Relaxed structures: P-6m2 MoP(10-10) on I41/amd MoB(001)

1 cell of MoP(10-10) on 1 of MoB(001), with [1-210] along [010]; the film is strained by −2.0% and −3.5% in the plane and +1.8% along its normal. The learned potential PET-MAD placed the film on the substrate, for up to three pairs of terminations. DFT then relaxed up to 6 Å on each side of the interface, with the rest of the substrate held and the rest of the film rigid, and the same atoms of each slab alone.

The interface (6 B, 11 Mo and 5 P atoms), relaxed in r2SCAN+rVV10:
22
Lattice="3.115 0 0 0 3.115 0 0 0 40.32" pbc="T T F"
B 1.558 0.004 7.365
Mo 3.115 1.559 7.694
Mo 1.557 0 9.595
B 3.113 1.557 10.227
B 1.556 1.558 11.299
Mo 3.114 0.002 11.998
Mo 1.556 1.559 13.769
B 3.114 0.001 14.494
B 3.114 1.559 15.534
Mo 1.556 0.001 16.202
Mo 3.114 1.558 18.102
B 1.556 0.001 18.502
P 3.113 1.558 20.581
Mo 1.555 0 21.745
P 1.555 1.558 23.582
Mo 3.112 0 24.579
P 3.112 1.557 26.447
Mo 1.554 0.001 27.42
P 1.554 1.56 29.291
Mo 3.112 0.004 30.261
P 3.111 1.561 32.164
Mo 1.552 0.005 32.945

The strained slab of P-6m2 MoP(10-10) alone (5 Mo and 5 P atoms), relaxed in r2SCAN+rVV10:
10
Lattice="3.115 0 0 0 3.115 0 0 0 25.6" pbc="T T F"
P 3.111 1.553 6.571
Mo 1.553 3.111 7.703
P 1.553 1.554 9.527
Mo 3.11 3.111 10.52
P 3.11 1.553 12.389
Mo 1.552 3.112 13.362
P 1.552 1.556 15.234
Mo 3.11 0 16.204
P 3.109 1.557 18.106
Mo 1.55 0.001 18.887
